Relaxed structures from a DFT study of Na on Si's site in GeSi3 (P-4m2)

They can include metastable forms and reference structures, such as a clean host or a free molecule. Learned potentials proposed many of the starting structures, and made any amorphous part.

A periodic cell (Ge24NaSi71, charge +1, atomic moments summing to 0.8 μB), relaxed in r2SCAN:
96
Lattice="7.7711 0 -10.9852 3.8855 11.6566 -5.4926 7.7711 3.8855 10.9852" pbc="T T T"
Si 9.726 9.72 -13.738
Si 9.708 7.775 -12.379
Si 9.693 11.641 -12.371
Si 13.634 11.595 -12.325
Ge 11.654 7.77 -10.988
Ge 11.649 11.669 -10.981
Si 7.763 5.765 -9.563
Si 11.65 5.83 -9.582
Si 7.767 9.684 -9.56
Si 11.661 9.711 -9.589
Si 15.536 13.598 -9.577
Na 8.091 1.922 -9.009
Si 9.715 5.832 -8.243
Si 9.722 9.711 -8.241
Si 13.599 9.712 -8.234
Si 13.601 13.598 -8.229
Si 10.45 1.94 -7.763
Si 5.8 3.912 -6.867
Si 5.827 7.774 -6.889
Si 9.711 7.773 -6.895
Si 13.592 7.772 -6.892
Si 5.838 11.661 -6.918
Si 9.724 11.652 -6.898
Si 13.601 11.651 -6.894
Si 9.741 3.941 -6.837
Ge 3.869 3.908 -5.452
Ge 7.762 3.872 -5.485
Ge 3.884 7.801 -5.488
Ge 7.77 7.77 -5.494
Ge 11.652 7.773 -5.493
Ge 7.774 11.636 -5.508
Ge 11.665 11.661 -5.492
Ge 15.541 11.655 -5.49
Ge 11.688 3.919 -5.442
Si 3.9 1.941 -4.087
Si 7.777 1.94 -4.077
Si 7.77 5.828 -4.093
Si 3.881 5.862 -4.058
Si 11.661 5.862 -4.06
Si 7.781 9.711 -4.09
Si 11.645 9.715 -4.098
Si 15.537 9.711 -4.085
Si 3.893 9.782 -4.096
Si 11.723 13.596 -4.09
Si 15.561 13.595 -4.088
Si 5.837 9.713 -2.759
Si 13.589 9.721 -2.759
Si 9.794 13.597 -2.755
Si 5.833 1.94 -2.74
Si 5.835 5.83 -2.737
Si 9.708 5.833 -2.741
Si 13.6 5.841 -2.75
Si 9.715 9.717 -2.744
Si 17.472 9.729 -2.74
Si 13.639 13.599 -2.738
Si 1.95 3.87 -1.415
Si 5.833 3.882 -1.401
Si 9.706 3.888 -1.405
Si 13.574 3.897 -1.42
Si 5.828 7.776 -1.4
Si 9.695 7.777 -1.404
Si 13.566 7.77 -1.411
Si 13.601 11.648 -1.4
Si 9.719 11.658 -1.402
Ge 15.517 7.781 -0.093
Ge 3.885 3.901 -0.007
Ge 7.773 3.883 0.006
Ge 11.644 3.875 -0.004
Ge 7.765 7.772 0.012
Ge 11.63 7.785 -0.003
Ge 15.536 11.625 0.005
Ge 11.658 11.658 0.002
Ge 15.521 15.52 0.024
Ge 7.812 11.619 0.056
Si 4.014 1.937 1.349
Si 7.724 5.825 1.402
Si 11.549 5.829 1.37
Si 11.645 9.718 1.408
Si 11.648 13.603 1.403
Si 7.792 9.683 1.452
Si 13.582 9.716 2.748
Si 9.707 13.596 2.744
Si 13.587 13.588 2.744
Si 5.805 5.829 2.756
Si 9.648 5.831 2.751
Si 9.729 9.702 2.781
Si 13.269 5.844 2.898
Si 5.826 3.882 4.086
Si 9.713 3.886 4.09
Si 9.716 7.763 4.111
Si 9.713 11.663 4.1
Ge 7.767 3.887 5.491
Ge 7.763 7.771 5.496
Si 7.769 5.828 6.893
Si 9.72 5.826 8.218
Ge 7.759 3.915 10.888

A periodic cell (Ge24NaSi71, charge -2, atomic moments summing to 0.4 μB), relaxed in r2SCAN:
96
Lattice="7.7711 0 -10.9852 3.8855 11.6566 -5.4926 7.7711 3.8855 10.9852" pbc="T T T"
Si 9.74 9.729 -13.727
Si 9.698 7.777 -12.39
Si 13.601 11.631 -12.382
Si 9.695 11.703 -12.422
Ge 11.646 7.771 -10.995
Ge 11.635 11.655 -11.004
Ge 7.834 0.165 -10.861
Ge 7.776 7.862 -10.945
Na 7.834 2.801 -10.013
Si 11.637 5.822 -9.591
Si 7.754 5.897 -9.558
Si 11.654 9.716 -9.591
Si 7.772 9.803 -9.572
Si 15.548 13.607 -9.58
Si 5.874 1.95 -8.272
Si 9.813 1.883 -8.21
Si 5.816 5.798 -8.216
Si 9.701 5.813 -8.238
Si 5.848 9.712 -8.247
Si 9.715 9.72 -8.24
Si 13.597 9.714 -8.243
Si 5.768 3.829 -6.901
Si 9.7 3.844 -6.922
Si 5.83 7.768 -6.919
Si 9.713 7.764 -6.9
Si 13.595 7.77 -6.896
Si 5.783 11.613 -6.883
Si 9.709 11.668 -6.911
Si 13.61 11.66 -6.898
Ge 3.903 0.05 -5.499
Ge 3.879 3.944 -5.462
Ge 7.743 3.873 -5.523
Ge 11.642 3.888 -5.504
Ge 3.909 7.821 -5.506
Ge 7.766 7.766 -5.498
Ge 11.651 7.779 -5.492
Ge 7.762 11.646 -5.517
Ge 11.648 11.682 -5.522
Ge 15.551 11.651 -5.481
Si 7.774 1.941 -4.101
Si 3.877 1.981 -4.1
Si 7.778 5.811 -4.103
Si 11.669 5.827 -4.089
Si 3.899 5.899 -4.106
Si 7.765 9.713 -4.093
Si 11.634 9.749 -4.125
Si 15.543 9.705 -4.069
Si 3.886 9.777 -4.128
Si 11.692 13.605 -4.092
Si 15.566 13.607 -4.083
Si 5.823 1.951 -2.763
Si 1.979 5.838 -2.758
Si 5.836 5.834 -2.758
Si 9.721 5.828 -2.753
Si 5.812 9.704 -2.763
Si 9.709 9.712 -2.757
Si 13.565 9.707 -2.762
Si 9.75 13.592 -2.755
Si 1.955 1.894 -2.744
Si 9.715 1.949 -2.747
Si 13.599 5.785 -2.734
Si 13.622 13.598 -2.737
Si 2.011 3.864 -1.461
Si 5.84 3.888 -1.411
Si 9.749 3.892 -1.395
Si 13.52 7.746 -1.445
Si 5.825 7.771 -1.409
Si 9.718 7.77 -1.4
Si 13.613 11.649 -1.396
Si 9.715 11.652 -1.404
Si 13.679 3.878 -1.341
Ge 15.537 8.791 -0.749
Ge 3.903 3.866 0.004
Ge 7.789 3.891 -0.008
Ge 11.693 3.906 0.017
Ge 11.64 7.735 0.033
Ge 7.765 7.774 -0.004
Ge 7.774 11.652 0.011
Ge 11.661 11.66 0
Si 3.923 1.918 1.405
Si 7.748 5.831 1.403
Si 7.783 9.709 1.414
Si 11.66 9.709 1.401
Si 11.657 13.598 1.413
Si 11.664 5.817 1.476
Si 5.805 5.827 2.739
Si 9.686 5.829 2.742
Si 9.724 9.71 2.757
Si 9.715 13.616 2.766
Si 5.825 3.881 4.085
Si 9.717 3.893 4.093
Si 9.72 7.767 4.1
Si 9.723 11.662 4.091
Ge 7.771 3.886 5.497
Ge 7.77 7.775 5.492
Si 7.773 5.831 6.905

A periodic cell (Ge24NaSi71, atomic moments summing to 0.3 μB), relaxed in r2SCAN:
96
Lattice="7.7711 0 -10.9852 3.8855 11.6566 -5.4926 7.7711 3.8855 10.9852" pbc="T T T"
Si 9.739 9.709 -13.752
Si 9.713 5.834 -13.729
Si 9.712 7.773 -12.389
Si 9.68 11.616 -12.363
Si 13.636 11.59 -12.348
Ge 7.767 0.154 -10.956
Ge 7.776 7.753 -10.976
Ge 11.66 7.767 -10.996
Ge 11.653 11.666 -10.991
Ge 7.748 11.623 -10.95
Si 7.768 5.771 -9.608
Si 11.646 5.825 -9.589
Si 7.757 9.686 -9.554
Si 11.663 9.708 -9.595
Si 15.545 13.588 -9.581
Na 7.967 2.018 -8.876
Si 9.704 5.829 -8.258
Si 5.818 9.711 -8.226
Si 9.722 9.707 -8.245
Si 13.603 9.707 -8.24
Si 13.604 13.594 -8.24
Si 10.415 1.933 -7.817
Si 5.796 3.914 -6.871
Si 9.758 3.934 -6.851
Si 5.822 7.765 -6.9
Si 9.718 7.764 -6.902
Si 13.597 7.766 -6.897
Si 9.723 11.648 -6.904
Si 13.607 11.649 -6.901
Si 5.793 11.658 -6.89
Ge 3.87 3.902 -5.452
Ge 7.771 3.865 -5.499
Ge 3.893 7.791 -5.483
Ge 7.771 7.767 -5.505
Ge 11.657 7.771 -5.493
Ge 7.765 11.633 -5.524
Ge 11.666 11.657 -5.5
Ge 15.55 11.651 -5.496
Ge 11.696 3.913 -5.443
Si 3.89 1.934 -4.088
Si 7.774 1.935 -4.084
Si 7.78 5.823 -4.106
Si 3.88 5.86 -4.07
Si 11.682 5.857 -4.059
Si 7.784 9.709 -4.1
Si 11.658 9.715 -4.1
Si 15.542 9.71 -4.089
Si 3.895 9.786 -4.136
Si 11.73 13.594 -4.096
Si 15.566 13.594 -4.094
Si 1.951 1.935 -2.751
Si 5.839 5.828 -2.754
Si 9.719 5.825 -2.75
Si 5.829 9.706 -2.78
Si 9.719 9.71 -2.752
Si 13.596 9.709 -2.752
Si 9.797 13.595 -2.764
Si 5.828 1.938 -2.747
Si 13.615 5.833 -2.733
Si 13.645 13.592 -2.739
Si 1.933 3.882 -1.417
Si 5.835 3.883 -1.412
Si 9.716 3.881 -1.411
Si 13.632 3.891 -1.394
Si 5.832 7.774 -1.417
Si 9.71 7.768 -1.41
Si 13.612 7.771 -1.401
Si 13.609 11.644 -1.4
Si 9.723 11.652 -1.411
Ge 3.882 3.9 -0.023
Ge 7.776 3.88 -0.004
Ge 11.667 3.867 -0.021
Ge 15.545 7.71 -0.034
Ge 7.769 7.768 -0.002
Ge 11.656 7.779 -0.013
Ge 7.807 11.613 0.043
Ge 11.662 11.657 0
Si 4.022 1.934 1.332
Si 7.722 5.821 1.395
Si 11.538 5.819 1.353
Si 7.796 9.676 1.44
Si 11.653 9.71 1.401
Si 11.653 13.595 1.408
Si 5.802 5.825 2.747
Si 9.647 5.824 2.741
Si 13.601 9.711 2.731
Si 9.733 9.702 2.772
Si 9.711 13.605 2.753
Si 13.176 5.82 2.962
Si 5.833 3.878 4.082
Si 9.716 3.881 4.088
Si 9.72 7.758 4.099
Si 9.726 11.658 4.093
Ge 7.773 3.88 5.493
Ge 7.771 7.769 5.493
Si 7.777 5.825 6.894

A periodic cell (Ge24NaSi71, charge -1), relaxed in r2SCAN:
96
Lattice="7.7711 0 -10.9852 3.8855 11.6566 -5.4926 7.7711 3.8855 10.9852" pbc="T T T"
Si 9.739 9.694 -13.763
Si 9.7 5.834 -13.702
Si 9.699 7.776 -12.377
Si 9.753 11.59 -12.369
Si 13.649 11.695 -12.409
Ge 7.764 7.776 -10.965
Ge 11.655 7.774 -10.992
Ge 11.707 11.663 -10.993
Ge 7.786 0.233 -10.92
Si 7.774 5.799 -9.579
Si 11.625 5.827 -9.588
Si 11.662 9.72 -9.584
Si 15.542 13.6 -9.578
Si 7.75 9.686 -9.543
Na 7.23 2.143 -9.027
Si 9.812 1.953 -8.237
Si 9.707 5.805 -8.224
Si 5.816 9.718 -8.213
Si 9.716 9.709 -8.236
Si 13.598 9.71 -8.231
Si 13.602 13.597 -8.235
Si 9.764 3.847 -6.889
Si 5.818 7.77 -6.883
Si 9.718 7.764 -6.898
Si 13.585 7.772 -6.888
Si 5.786 11.652 -6.873
Si 9.699 11.656 -6.892
Si 13.598 11.657 -6.886
Si 5.781 3.944 -6.809
Ge 7.795 3.871 -5.5
Ge 11.663 3.91 -5.452
Ge 3.885 7.814 -5.461
Ge 7.774 7.777 -5.496
Ge 11.649 7.77 -5.479
Ge 7.757 11.663 -5.495
Ge 11.649 11.664 -5.497
Ge 15.544 11.656 -5.483
Ge 3.842 3.953 -5.413
Si 7.768 1.942 -4.081
Si 3.887 1.952 -4.098
Si 7.774 5.831 -4.098
Si 11.672 5.848 -4.055
Si 7.766 9.726 -4.087
Si 11.634 9.727 -4.092
Si 15.534 9.714 -4.074
Si 3.902 9.814 -4.14
Si 11.688 13.605 -4.081
Si 15.553 13.608 -4.083
Si 3.862 5.899 -4.035
Si 1.949 1.91 -2.752
Si 5.815 9.741 -2.757
Si 13.574 9.718 -2.752
Si 5.822 1.936 -2.747
Si 5.836 5.838 -2.739
Si 9.712 5.825 -2.739
Si 13.607 5.816 -2.731
Si 9.703 9.717 -2.737
Si 9.753 13.596 -2.748
Si 13.622 13.596 -2.74
Si 1.976 3.859 -1.421
Si 5.832 3.888 -1.404
Si 9.724 3.886 -1.389
Si 13.663 3.879 -1.388
Si 5.83 7.797 -1.411
Si 9.702 7.773 -1.397
Si 13.593 7.779 -1.417
Si 9.712 11.661 -1.389
Si 13.601 11.651 -1.393
Ge 15.556 7.843 -0.108
Ge 3.898 3.872 0.007
Ge 7.774 3.888 0.004
Ge 11.69 3.878 -0.015
Ge 7.756 7.783 0.009
Ge 11.655 7.782 -0.004
Ge 7.775 11.644 0.022
Ge 11.657 11.66 0.008
Ge 15.54 15.536 -0.001
Si 3.928 1.94 1.425
Si 7.693 5.84 1.403
Si 11.547 5.827 1.381
Si 7.783 9.715 1.433
Si 11.644 9.717 1.413
Si 11.649 13.603 1.419
Si 9.626 5.836 2.731
Si 13.591 9.712 2.742
Si 5.776 5.823 2.754
Si 9.716 9.714 2.775
Si 9.699 13.607 2.758
Si 12.747 5.807 3.357
Si 5.817 3.882 4.099
Si 9.706 3.894 4.082
Si 9.713 7.772 4.106
Si 9.722 11.667 4.106
Ge 7.767 3.884 5.497
Ge 7.761 7.773 5.495
Si 7.772 5.834 6.902

A periodic cell (Ge12NaSi35, charge -1), relaxed in r2SCAN:
48
Lattice="-3.8855 -7.7711 -5.4926 3.8855 -7.7711 5.4926 -7.7711 3.8855 5.4926" pbc="T T T"
Si -5.871 -5.724 -2.766
Si -1.96 -11.609 -1.39
Si -5.805 -7.673 -1.419
Si -1.901 -7.673 -1.407
Si -5.844 -3.868 -1.359
Si -1.909 -3.884 -1.38
Ge -3.896 -11.618 0.034
Ge -0.054 -11.583 0.019
Ge -0.019 -7.783 0.04
Ge -7.727 -7.745 0.023
Ge -3.856 -7.713 -0.009
Ge -3.86 -3.855 0.018
Ge 0.026 -3.893 0.05
Ge -7.738 -3.829 0.102
Na -0.012 -14.286 0.917
Si -3.878 -9.654 1.415
Si -0.006 -5.857 1.446
Si -7.743 -5.818 1.44
Si -3.876 -5.796 1.432
Si -3.826 -1.922 1.425
Si -0.044 -9.738 1.457
Si 0.055 -1.965 1.499
Si -7.729 -1.905 1.528
Si -9.713 -1.866 2.72
Si -5.82 -9.659 2.778
Si -1.968 -9.673 2.808
Si 1.893 -9.72 2.76
Si -9.666 -5.76 2.799
Si -5.813 -5.811 2.801
Si -1.941 -5.792 2.797
Si 1.943 -5.781 2.768
Si -5.755 -1.917 2.784
Si -1.908 -1.886 2.786
Si -5.73 -11.624 4.081
Si 1.901 -7.76 4.055
Si -1.94 -7.728 4.143
Si -5.828 -3.865 4.138
Si -1.95 -3.835 4.126
Si -5.797 0.029 4.124
Si -5.828 -7.756 4.168
Ge -7.745 2.952 4.844
Ge 0.022 -7.742 5.529
Ge -3.888 -3.868 5.543
Ge -3.871 -7.756 5.572
Si -0.015 -5.801 6.919
Si -3.88 -1.914 6.93
Si -3.913 -5.805 6.952
Si -1.942 -5.804 8.257

A periodic cell (Ge12NaSi35, charge -1), relaxed in r2SCAN:
48
Lattice="-3.8855 -7.7711 -5.4926 3.8855 -7.7711 5.4926 -7.7711 3.8855 5.4926" pbc="T T T"
Si -1.988 -5.818 -2.758
Si -5.796 -5.829 -2.738
Si -2.007 -11.636 -1.44
Si -5.847 -7.729 -1.378
Si -1.919 -7.733 -1.396
Si -5.855 -3.931 -1.37
Si -1.926 -3.908 -1.393
Ge -7.765 -7.78 0.041
Ge -3.874 -7.76 0.002
Ge -0.014 -7.792 0.036
Ge -3.87 -3.864 0.001
Ge -0.017 -3.86 0.034
Ge -3.884 -11.677 0.06
Ge -7.75 -3.868 0.083
Na -0.024 -13.548 0.755
Si -3.879 -9.7 1.41
Si -7.759 -5.841 1.434
Si -3.854 -5.808 1.392
Si -0.015 -5.827 1.419
Si -3.859 -1.954 1.435
Si -0.034 -9.734 1.493
Si -7.777 -1.946 1.522
Si 0.006 -1.916 1.487
Si 1.926 -9.758 2.746
Si -5.784 -5.816 2.737
Si -5.825 -9.722 2.76
Si -1.98 -9.737 2.815
Si -9.698 -5.791 2.766
Si -1.94 -5.833 2.786
Si 1.936 -5.84 2.761
Si -5.801 -1.947 2.786
Si -1.942 -1.921 2.799
Si 1.876 -7.819 4.046
Si -5.751 -11.69 4.071
Si -5.753 -7.76 4.07
Si -1.939 -7.78 4.136
Si -5.826 -3.9 4.123
Si -1.929 -3.884 4.122
Si -5.827 0.002 4.129
Ge -7.769 -7.195 5.11
Ge -7.767 3.389 5.155
Ge 0.013 -7.78 5.543
Ge -3.881 -3.895 5.523
Ge -3.873 -7.801 5.562
Si -3.905 -5.836 6.915
Si -3.893 -1.952 6.924
Si 0.025 -5.852 6.963
Si -1.94 -5.859 8.223

A periodic cell (Ge24NaSi71, charge -1), relaxed in r2SCAN:
96
Lattice="7.7711 0 -10.9852 3.8855 11.6566 -5.4926 7.7711 3.8855 10.9852" pbc="T T T"
Si 9.703 9.739 -13.702
Si 9.706 7.769 -12.39
Si 9.701 11.734 -12.42
Si 13.607 11.698 -12.407
Ge 7.775 7.772 -10.991
Ge 11.651 7.771 -10.991
Ge 11.649 11.672 -11.018
Na 7.77 2.008 -10.248
Si 11.639 5.833 -9.583
Si 7.789 9.728 -9.617
Si 11.655 9.734 -9.603
Si 15.53 13.593 -9.614
Si 7.754 5.88 -9.505
Si 9.719 1.922 -8.294
Si 5.877 9.693 -8.286
Si 9.717 9.71 -8.252
Si 13.595 9.713 -8.253
Si 9.721 5.8 -8.22
Si 5.794 3.84 -6.894
Si 9.716 3.826 -6.921
Si 5.827 7.79 -6.893
Si 9.711 7.766 -6.904
Si 13.589 7.776 -6.901
Si 5.888 11.625 -6.938
Si 9.699 11.664 -6.911
Si 13.603 11.659 -6.903
Ge 3.9 0.021 -5.512
Ge 7.765 3.873 -5.52
Ge 11.641 3.889 -5.504
Ge 3.883 7.772 -5.482
Ge 7.772 7.769 -5.497
Ge 11.648 7.778 -5.5
Ge 7.786 11.671 -5.473
Ge 11.648 11.68 -5.527
Ge 15.542 11.65 -5.49
Si 3.881 1.949 -4.094
Si 7.77 1.947 -4.091
Si 3.889 5.811 -4.091
Si 7.769 5.818 -4.103
Si 11.657 5.834 -4.091
Si 7.769 9.715 -4.088
Si 11.623 9.748 -4.131
Si 15.537 9.715 -4.076
Si 11.694 13.606 -4.091
Si 15.562 13.602 -4.089
Si 3.889 9.661 -4.021
Si 5.821 1.946 -2.756
Si 9.718 1.943 -2.754
Si 1.964 5.843 -2.765
Si 9.71 5.827 -2.753
Si 13.601 5.828 -2.751
Si 13.553 9.737 -2.788
Si 9.769 13.594 -2.753
Si 13.626 13.6 -2.751
Si 5.832 5.819 -2.746
Si 5.847 9.723 -2.723
Si 9.711 9.715 -2.749
Si 2.009 3.886 -1.435
Si 5.827 3.882 -1.397
Si 9.727 3.89 -1.4
Si 13.559 3.873 -1.419
Si 5.83 7.77 -1.4
Si 9.714 7.771 -1.4
Si 13.527 7.806 -1.449
Si 9.713 11.661 -1.4
Si 13.597 11.657 -1.401
Ge 15.54 8.363 -0.391
Ge 3.903 3.864 0.032
Ge 7.779 3.886 -0.005
Ge 11.651 3.913 0.032
Ge 7.77 7.766 0.004
Ge 11.637 7.755 0.031
Ge 7.758 11.641 -0.012
Ge 11.654 11.659 0.001
Si 7.743 5.827 1.407
Si 7.778 9.717 1.406
Si 11.65 9.722 1.409
Si 11.662 13.609 1.414
Si 3.917 1.94 1.464
Si 11.643 5.84 1.476
Si 5.807 5.828 2.739
Si 9.669 5.827 2.742
Si 13.623 5.865 2.693
Si 9.691 13.593 2.725
Si 9.711 9.71 2.757
Si 13.562 9.697 2.788
Si 5.821 3.886 4.086
Si 9.713 3.891 4.091
Si 9.709 7.768 4.099
Si 9.713 11.667 4.096
Ge 11.684 15.047 5.18
Ge 7.766 3.88 5.485
Ge 7.761 7.779 5.487
Ge 11.648 7.765 5.501
Si 7.765 5.834 6.887
Si 9.707 5.815 8.226

A periodic cell (Ge24NaSi71, charge +1, atomic moments summing to 0.8 μB), relaxed in r2SCAN:
96
Lattice="7.7711 0 -10.9852 3.8855 11.6566 -5.4926 7.7711 3.8855 10.9852" pbc="T T T"
Si 9.724 9.716 -13.742
Si 9.71 7.77 -12.377
Si 9.709 11.643 -12.384
Si 13.637 11.596 -12.32
Ge 11.654 7.774 -10.986
Ge 11.654 11.672 -10.981
Si 7.757 5.777 -9.573
Si 11.644 5.833 -9.582
Si 7.767 9.689 -9.571
Si 11.655 9.719 -9.585
Si 15.54 13.604 -9.569
Na 8.086 1.98 -8.912
Si 9.707 5.826 -8.25
Si 9.715 9.708 -8.241
Si 13.593 9.71 -8.232
Si 13.596 13.593 -8.232
Si 10.48 1.939 -7.738
Si 5.787 3.921 -6.856
Si 5.819 7.776 -6.883
Si 9.706 7.768 -6.897
Si 13.58 7.774 -6.89
Si 9.712 11.649 -6.892
Si 5.821 11.657 -6.903
Si 13.596 11.652 -6.888
Si 9.735 3.945 -6.832
Ge 7.754 3.869 -5.483
Ge 3.883 7.821 -5.464
Ge 7.767 7.765 -5.496
Ge 11.642 7.777 -5.488
Ge 7.763 11.634 -5.505
Ge 11.658 11.659 -5.489
Ge 15.538 11.655 -5.484
Ge 3.851 3.912 -5.44
Ge 11.686 3.921 -5.441
Si 3.895 1.945 -4.085
Si 7.765 1.943 -4.071
Si 7.766 5.83 -4.09
Si 3.872 5.86 -4.051
Si 11.662 5.867 -4.055
Si 7.774 9.711 -4.091
Si 11.641 9.722 -4.085
Si 15.529 9.709 -4.081
Si 3.897 9.799 -4.085
Si 11.718 13.601 -4.085
Si 15.557 13.603 -4.087
Si 5.838 9.714 -2.753
Si 9.786 13.598 -2.757
Si 5.823 1.935 -2.733
Si 5.83 5.83 -2.737
Si 9.706 5.827 -2.74
Si 13.6 5.832 -2.745
Si 9.703 9.715 -2.745
Si 13.586 9.721 -2.746
Si 17.458 9.718 -2.729
Si 13.635 13.593 -2.736
Si 1.944 3.852 -1.4
Si 5.833 3.887 -1.399
Si 9.702 3.885 -1.402
Si 13.595 3.899 -1.4
Si 5.823 7.777 -1.399
Si 9.681 7.778 -1.404
Si 13.564 7.764 -1.408
Si 9.71 11.66 -1.403
Si 13.595 11.652 -1.389
Ge 15.506 7.774 -0.073
Ge 3.885 3.899 -0.007
Ge 7.771 3.884 0.009
Ge 11.647 3.879 -0.01
Ge 15.533 3.984 -0.037
Ge 7.755 7.776 0.013
Ge 11.62 7.787 -0.012
Ge 15.538 11.639 0.001
Ge 11.646 11.658 0.003
Ge 7.812 11.617 0.064
Si 4.006 1.94 1.349
Si 7.724 5.833 1.404
Si 11.543 5.834 1.365
Si 11.642 9.718 1.407
Si 11.65 13.604 1.409
Si 7.792 9.684 1.462
Si 13.58 9.721 2.747
Si 13.589 13.597 2.748
Si 5.802 5.83 2.753
Si 9.647 5.831 2.756
Si 9.731 9.709 2.785
Si 9.711 13.598 2.755
Si 13.239 5.858 2.913
Si 5.824 3.887 4.087
Si 9.71 3.885 4.089
Si 9.71 7.769 4.112
Si 9.718 11.667 4.116
Ge 7.765 3.883 5.493
Ge 11.64 3.882 5.503
Ge 7.755 7.773 5.492
Si 7.768 5.833 6.891
Si 9.715 5.815 8.224

A periodic cell (Ge24NaSi71, charge +1, atomic moments summing to 0.8 μB), relaxed in r2SCAN:
96
Lattice="7.7711 0 -10.9852 3.8855 11.6566 -5.4926 7.7711 3.8855 10.9852" pbc="T T T"
Si 9.705 7.77 -12.378
Si 9.711 11.633 -12.383
Si 13.631 11.601 -12.325
Ge 11.649 7.77 -10.99
Ge 11.652 11.674 -10.977
Si 7.764 5.791 -9.572
Si 11.648 5.835 -9.579
Si 7.767 9.692 -9.568
Si 11.655 9.716 -9.589
Si 15.54 13.605 -9.574
Na 7.998 2.001 -8.985
Si 9.712 5.833 -8.246
Si 9.717 9.707 -8.241
Si 13.591 9.71 -8.235
Si 13.605 13.594 -8.227
Si 10.39 1.94 -7.804
Si 5.79 3.923 -6.858
Si 5.814 7.775 -6.879
Si 9.706 7.774 -6.89
Si 13.587 7.775 -6.888
Si 9.712 11.649 -6.891
Si 13.598 11.65 -6.887
Si 5.825 11.652 -6.907
Si 9.737 3.944 -6.835
Ge 7.756 3.868 -5.482
Ge 3.877 7.806 -5.466
Ge 7.764 7.768 -5.495
Ge 11.647 7.775 -5.491
Ge 7.765 11.633 -5.506
Ge 11.658 11.656 -5.491
Ge 15.541 11.652 -5.489
Ge 3.858 3.912 -5.439
Ge 11.684 3.917 -5.444
Si 3.903 1.943 -4.086
Si 7.773 1.945 -4.065
Si 7.765 5.832 -4.09
Si 11.663 5.863 -4.06
Si 7.778 9.713 -4.087
Si 11.64 9.72 -4.09
Si 15.532 9.711 -4.079
Si 3.897 9.785 -4.085
Si 11.712 13.601 -4.091
Si 15.554 13.595 -4.087
Si 3.871 5.855 -4.041
Si 13.598 5.83 -2.751
Si 5.838 9.711 -2.752
Si 13.584 9.721 -2.75
Si 9.786 13.598 -2.757
Si 17.49 13.596 -2.762
Si 5.828 1.934 -2.732
Si 5.833 5.831 -2.732
Si 9.708 5.827 -2.743
Si 9.709 9.716 -2.741
Si 17.46 9.718 -2.726
Si 13.629 13.595 -2.745
Si 1.954 3.847 -1.409
Si 5.831 3.885 -1.396
Si 9.706 3.887 -1.398
Si 13.593 3.896 -1.407
Si 5.826 7.779 -1.391
Si 9.692 7.776 -1.401
Si 13.561 7.763 -1.414
Si 9.714 11.663 -1.399
Si 13.601 11.656 -1.397
Ge 15.533 3.951 -0.054
Ge 15.513 7.813 -0.101
Ge 3.886 3.901 -0.004
Ge 7.772 3.888 0.007
Ge 11.65 3.872 -0.006
Ge 7.764 7.775 0.013
Ge 11.628 7.789 -0.002
Ge 15.536 11.648 -0.004
Ge 11.656 11.66 -0.002
Ge 15.529 15.535 0.008
Ge 7.808 11.624 0.057
Si 4.005 1.939 1.352
Si 7.723 5.834 1.407
Si 11.54 5.83 1.367
Si 11.642 9.726 1.409
Si 11.65 13.602 1.411
Si 7.788 9.691 1.455
Si 13.582 9.722 2.743
Si 13.593 13.589 2.746
Si 5.804 5.828 2.756
Si 9.645 5.831 2.757
Si 9.727 9.705 2.78
Si 9.706 13.594 2.75
Si 13.211 5.849 2.942
Si 5.826 3.885 4.09
Si 9.711 3.88 4.088
Si 9.716 7.772 4.114
Si 9.718 11.663 4.11
Ge 7.767 3.88 5.493
Ge 7.761 7.773 5.494
Si 7.769 5.831 6.892
Si 9.721 5.809 8.216

A periodic cell (Ge12NaSi35, charge +1, atomic moments summing to 0.8 μB), relaxed in r2SCAN:
48
Lattice="-3.8855 -7.7711 -5.4926 3.8855 -7.7711 5.4926 -7.7711 3.8855 5.4926" pbc="T T T"
Na -3.781 -5.863 -3.381
Si -6.361 -5.868 -2.501
Si -1.979 -11.702 -1.479
Si -1.93 -7.862 -1.369
Si -5.892 -7.844 -1.397
Si -5.895 -3.884 -1.396
Si -1.952 -3.844 -1.359
Ge -3.914 -7.788 -0.036
Ge -7.837 -3.909 -0.011
Ge -3.926 -3.924 -0.014
Si -3.915 -9.756 1.325
Si -7.712 -1.945 1.327
Si -0.029 -9.906 1.39
Si -7.791 -5.863 1.361
Si -3.91 -5.865 1.374
Si -0.033 -5.867 1.358
Si -3.879 -1.97 1.366
Si 0.009 -1.825 1.389
Si -5.847 -9.753 2.66
Si -1.988 -9.768 2.685
Si -5.855 -5.857 2.695
Si -1.963 -5.863 2.702
Si 1.892 -5.872 2.685
Si -9.712 -5.835 2.707
Si -5.808 -1.971 2.705
Si -1.945 -1.96 2.693
Si -9.053 -1.956 3.183
Si -5.85 -11.679 4.011
Si -5.851 -7.825 4.01
Si -1.966 -7.818 4.022
Si 1.881 -7.805 4.021
Si -5.858 -3.928 4.04
Si -1.963 -3.914 4.026
Si -5.858 -0.018 4.036
Ge -7.798 -7.924 5.36
Ge -3.917 -7.796 5.416
Ge -0.037 -7.833 5.435
Ge -3.913 -3.923 5.431
Ge -0.024 -3.91 5.417
Ge -7.765 -3.997 5.499
Ge -3.948 -0.059 5.491
Ge -7.769 0.044 5.491
Si -3.953 -5.868 6.823
Si -0.139 -5.864 6.784
Si -3.935 -2.011 6.861
Si -5.862 -5.89 8.184
Si -2.032 -5.866 8.165
Ge -3.919 -3.826 10.835
